Relaxed surfaces of TcLiZn6Mo16O56 (P1)

Miller indices refer to the conventional cell with roughly a = 10.6 Å, b = 10.3 Å, c = 15.5 Å, alpha = 87.3°, beta = 84.8°, gamma = 59.0°. A slab's termination, or an adsorbate's site, needn't be the most stable one. Unless it was free, the lattice is the bulk crystal's, which may come from another functional.

A (010) slab (2 Li, 32 Mo, 112 O, 2 Tc and 12 Zn atoms, net moment 8 μB), relaxed in r2SCAN with the first 87 atoms held:
160
Lattice="10.6292 0 0 1.4489 15.4707 0 0 0 32.3328" pbc="T T F"
O 4.39 4.552 11.76
O 9.725 4.579 11.762
O 2.767 6.681 11.81
O 8.068 6.673 11.839
O 5.102 12.35 11.8
O 8.82 14.459 11.808
O 3.472 14.468 11.881
Mo 3.763 5.087 13.297
Mo 9.078 5.084 13.299
Mo 4.492 12.825 13.329
Mo 9.804 12.817 13.278
O 2.103 4.599 13.538
O 7.423 4.573 13.524
O 8.14 12.328 13.479
O 2.605 1.846 13.622
O 7.951 1.834 13.643
O 8.653 9.564 13.616
O 2.825 12.318 13.559
O 3.34 9.577 13.664
O 4.251 6.777 14.022
O 10.287 14.502 14.036
O 9.538 6.774 14.055
O 4.977 14.529 14.071
O 5.333 1.369 14.209
O 10.649 1.352 14.312
Zn 1.098 3.042 14.308
Zn 6.412 3.036 14.297
O 6.061 9.1 14.304
O 11.352 9.082 14.256
Zn 1.824 10.781 14.315
Zn 7.127 10.798 14.283
O 4.682 4.094 14.397
O 10 4.09 14.395
O 5.423 11.833 14.438
O 10.708 11.798 14.365
Mo 3.696 0.837 14.528
Mo 9.716 8.552 14.539
Mo 9.007 0.803 14.56
Mo 4.419 8.548 14.56
O 7.863 10.933 16.099
O 8.589 0.991 16.234
O 3.336 1.055 16.213
O 6.985 3.117 16.17
O 1.704 3.163 16.168
O 4.014 8.709 16.233
O 9.316 8.762 16.227
O 2.292 10.799 16.229
Mo 8.439 10.305 17.627
Mo 2.366 2.627 17.689
Mo 7.662 2.61 17.695
Mo 2.999 10.327 17.748
O 4.021 3.14 17.916
O 9.326 3.108 17.887
O 4.725 10.803 17.893
O 8.817 5.854 18.026
O 10.032 10.807 17.962
O 4.177 13.544 17.985
O 3.492 5.866 18.051
O 9.502 13.631 18.12
O 1.918 0.934 18.446
Tc 5.768 12.413 18.432
O 7.204 0.945 18.506
O 2.545 8.65 18.495
O 7.933 8.656 18.462
Zn 10.325 4.63 18.699
Zn 5.036 4.669 18.698
O 0.775 6.311 18.685
O 6.104 6.351 18.652
O 7.416 11.346 18.695
O 6.775 14.106 18.723
O 1.506 14.182 18.73
O 1.441 3.599 18.804
O 6.768 3.624 18.797
Li 11.059 12.424 18.765
Mo 7.749 6.874 18.944
O 2.21 11.352 18.858
Mo 2.408 6.859 18.974
Mo 3.137 14.641 18.955
Mo 8.466 14.644 19.015
O 5.174 12.292 20.535
O 9.756 4.529 20.569
O 4.462 4.555 20.571
O 2.804 6.65 20.648
O 8.133 6.657 20.619
O 10.467 12.326 20.609
O 3.557 14.435 20.617
O 8.838 14.444 20.69
O 2.882 10.418 7.296
O 1.87 2.749 7.373
O 7.167 2.784 7.352
O 7.679 10.623 7.521
Mo 2.342 2.652 8.987
Mo 7.661 2.69 8.959
Mo 3.166 10.337 8.955
O 4.043 3.076 9.122
O 9.359 3.134 9.076
Mo 8.275 10.439 9.084
O 10.047 10.84 9.104
O 3.411 5.8 9.214
O 8.717 5.866 9.235
O 9.385 13.548 9.163
O 4.813 10.716 9.253
O 4.122 13.555 9.334
O 2.03 0.896 9.638
O 7.381 0.936 9.619
O 2.737 8.614 9.6
Tc 11.032 12.491 9.583
O 7.987 8.671 9.687
O 2.084 11.499 9.827
O 6.698 3.786 9.943
Zn 4.962 4.69 9.863
Zn 10.28 4.719 9.852
O 0.712 6.46 9.859
O 6.007 6.465 9.893
Li 5.705 12.436 9.944
O 1.408 14.204 9.892
O 6.742 14.358 9.932
O 1.374 3.761 9.951
Mo 2.389 6.869 10.129
O 7.447 11.535 10.116
Mo 8.406 14.682 10.145
Mo 7.675 6.901 10.165
Mo 3.128 14.637 10.193
O 10.447 12.33 11.732
O 4.973 1.573 21.997
O 10.29 1.574 22.002
O 5.716 9.295 22.003
O 10.989 9.306 21.993
Mo 3.791 5.064 22.096
Mo 9.096 5.063 22.09
Mo 4.508 12.799 22.071
Mo 9.828 12.797 22.124
O 2.854 12.228 22.233
O 2.145 4.471 22.274
O 7.449 4.481 22.278
O 8.167 12.21 22.28
Zn 0.937 2.947 22.633
Zn 6.254 2.944 22.639
Zn 1.643 10.703 22.607
Zn 6.987 10.69 22.631
O 4.263 6.747 22.811
O 9.569 6.746 22.8
O 5.002 14.48 22.792
O 10.333 14.491 22.836
Mo 3.839 0.829 23.142
O 2.309 1.712 23.138
O 7.622 1.716 23.146
Mo 4.551 8.578 23.131
O 3.024 9.461 23.071
Mo 9.158 0.839 23.158
O 4.726 4.07 23.198
O 10.037 4.075 23.194
Mo 9.87 8.568 23.152
O 8.339 9.446 23.176
O 5.428 11.791 23.171
O 10.764 11.791 23.228
O 4.521 0.969 24.674
O 9.843 1.003 24.689
O 5.193 8.741 24.679
O 10.576 8.697 24.676

A (010) slab (2 Li, 32 Mo, 112 O, 2 Tc and 12 Zn atoms, net moment 6 μB), relaxed in r2SCAN with the first 88 atoms held:
160
Lattice="10.6292 0 0 1.4489 15.4707 0 0 0 32.3197" pbc="T T F"
O 2.497 10.957 11.63
O 8.599 1.078 11.744
O 1.619 3.14 11.701
O 6.967 3.187 11.699
O 3.223 1.014 11.764
O 9.278 8.732 11.763
O 3.95 8.786 11.757
O 7.555 10.823 11.76
Mo 2.296 2.633 13.226
Mo 7.629 2.65 13.219
Mo 3.073 10.328 13.158
Mo 8.263 10.35 13.278
O 3.96 3.131 13.417
O 9.284 3.163 13.446
O 9.989 10.826 13.424
O 4.666 10.831 13.493
O 9.44 13.567 13.515
O 3.452 5.877 13.557
O 8.755 5.889 13.581
O 4.136 13.654 13.651
O 1.838 0.968 14.036
O 7.181 0.958 13.976
O 2.567 8.679 13.992
O 7.808 8.674 14.026
Tc 11.031 12.436 13.962
Zn 4.96 4.653 14.23
Zn 10.299 4.693 14.229
O 6.038 6.335 14.216
O 0.738 6.374 14.182
O 2.051 11.369 14.225
O 1.403 3.648 14.328
O 6.704 3.623 14.334
Li 5.694 12.448 14.295
O 1.409 14.129 14.254
O 6.77 14.205 14.261
O 7.473 11.375 14.388
Mo 2.383 6.897 14.474
Mo 7.671 6.882 14.504
Mo 3.1 14.667 14.545
Mo 8.401 14.664 14.485
O 4.39 4.552 16.099
O 9.725 4.579 16.102
O 2.767 6.681 16.15
O 5.102 12.35 16.139
O 10.437 12.316 16.065
O 8.82 14.459 16.148
O 8.068 6.673 16.178
O 3.472 14.468 16.221
Mo 3.763 5.087 17.636
Mo 9.078 5.084 17.638
Mo 9.804 12.817 17.618
Mo 4.492 12.825 17.668
O 8.14 12.328 17.818
O 2.103 4.599 17.877
O 7.423 4.573 17.863
O 2.825 12.318 17.898
O 2.605 1.846 17.962
O 7.951 1.834 17.982
O 3.34 9.577 18.003
O 8.653 9.564 17.955
O 4.251 6.777 18.361
O 9.538 6.774 18.394
O 4.977 14.529 18.411
O 10.287 14.502 18.375
O 5.333 1.369 18.549
Zn 1.098 3.042 18.647
Zn 6.412 3.036 18.636
O 6.061 9.1 18.644
O 11.352 9.082 18.596
Zn 7.127 10.798 18.623
O 10.649 1.352 18.652
O 4.682 4.094 18.736
O 10 4.09 18.734
Zn 1.824 10.781 18.654
O 10.708 11.798 18.705
O 5.423 11.833 18.778
Mo 3.696 0.837 18.868
Mo 9.007 0.803 18.899
Mo 4.419 8.548 18.899
Mo 9.716 8.552 18.878
O 7.863 10.933 20.439
O 6.985 3.117 20.51
O 1.704 3.163 20.508
O 8.589 0.991 20.573
O 3.336 1.055 20.553
O 4.014 8.709 20.572
O 9.316 8.762 20.566
O 2.292 10.799 20.569
O 9.46 4.926 7.311
O 4.16 4.963 7.293
O 4.89 12.742 7.26
O 10.171 12.606 7.391
Mo 3.685 5.08 8.904
Mo 9.007 5.096 8.924
Mo 4.401 12.826 8.869
O 1.984 4.655 9.044
O 2.698 12.394 8.98
Mo 9.73 12.824 9.002
O 7.304 4.69 9.094
O 3.325 9.644 9.144
O 2.619 1.923 9.177
O 7.91 1.949 9.154
O 8.636 9.694 9.203
O 8.029 12.426 9.201
O 3.995 6.841 9.543
O 9.356 6.873 9.497
O 4.73 14.571 9.536
O 10.066 14.612 9.532
O 5.305 1.279 9.849
O 10.62 1.308 9.758
Zn 1.058 3.056 9.796
Zn 6.368 3.06 9.807
O 6.01 8.998 9.8
O 11.342 9.066 9.839
Zn 1.783 10.811 9.784
Zn 7.072 10.781 9.828
O 5.349 11.697 9.829
O 4.647 3.984 9.887
O 9.968 4.007 9.919
O 10.708 11.773 10.026
Mo 3.631 0.839 10.085
Mo 8.953 0.887 10.052
Mo 4.34 8.581 10.063
Mo 9.672 8.603 10.082
O 9.445 13.511 21.81
O 0.76 6.096 21.933
Mo 8.349 10.167 21.945
Mo 7.576 2.469 22.015
Mo 2.246 2.605 22.068
O 3.619 5.822 22.123
Mo 2.913 10.251 22.088
O 9.195 3.08 22.314
O 3.905 3.063 22.45
O 9.904 10.708 22.423
O 4.647 10.8 22.369
O 7.815 8.443 22.621
O 2.387 8.548 22.648
O 7.073 0.734 22.665
O 1.707 0.936 22.679
Zn 10.296 4.655 22.73
Li 10.921 12.35 22.71
Zn 5.043 4.611 22.764
Mo 2.213 6.672 22.764
O 6.721 13.703 22.751
Mo 8.449 14.356 22.917
O 4.099 13.357 23.045
Mo 2.783 14.58 22.995
O 6.59 3.383 23.128
O 1.274 3.608 23.139
O 7.272 11.064 23.069
O 11.796 14.059 23.143
O 2.026 11.208 23.178
Tc 5.655 12.196 23.247
O 6.1 6.121 23.302
O 8.975 5.812 23.471
Mo 7.624 6.935 23.693
O 2.075 6.294 24.399
O 9.017 13.972 24.454
O 5.547 12.036 24.916
O 7.584 7.406 25.308
